Relaxed surfaces of ThSi (Cmcm)

Miller indices refer to the conventional cell with roughly a = 4.2 Å, b = 11.1 Å, c = 4.1 Å. A slab's termination, or an adsorbate's site, needn't be the most stable one. Unless it was free, the lattice is the bulk crystal's, which may come from another functional.

A (010) slab with C added as an adsorbate (CSi8Th8), relaxed in RPBE with the first 8 atoms held:
17
Lattice="4.1718 4.3242 0 -4.1718 4.3242 0 0 0 24.1767" pbc="T T F"
Th -3.129 4.324 6.672
Th 1.043 4.324 6.672
Si -1.043 2.162 7.25
Si -1.043 6.486 7.25
Si 1.043 2.162 8.928
Si 1.043 6.486 8.928
Th -1.043 4.324 9.605
Th 3.129 4.324 9.605
Th 1.043 2.197 12.003
Th 1.043 6.506 12.07
Si -1.04 4.359 12.819
Si 3.126 4.359 12.819
Si -3.129 4.21 14.235
Si 1.043 4.347 14.376
Th -0.883 2.073 15.165
Th -1.203 6.397 15.165
C -3.129 5.147 15.847

A (010) slab with C added as an adsorbate (CSi8Th8), relaxed in RPBE with the first 8 atoms held:
17
Lattice="4.1718 4.3242 0 -4.1718 4.3242 0 0 0 24.1767" pbc="T T F"
Th -3.129 4.324 6.672
Th 1.043 4.324 6.672
Si -1.043 2.162 7.25
Si -1.043 6.486 7.25
Si 1.043 2.162 8.928
Si 1.043 6.486 8.928
Th -1.043 4.324 9.605
Th 3.129 4.324 9.605
Th 1.043 2.162 12.129
Th 1.043 6.487 12.129
Si -1.043 4.325 12.618
Si 3.129 4.324 12.686
Si -2.795 4.325 14.564
Si 0.709 4.325 14.564
Th -1.043 1.963 15.15
Th -1.043 6.686 15.15
C -1.043 4.325 15.507
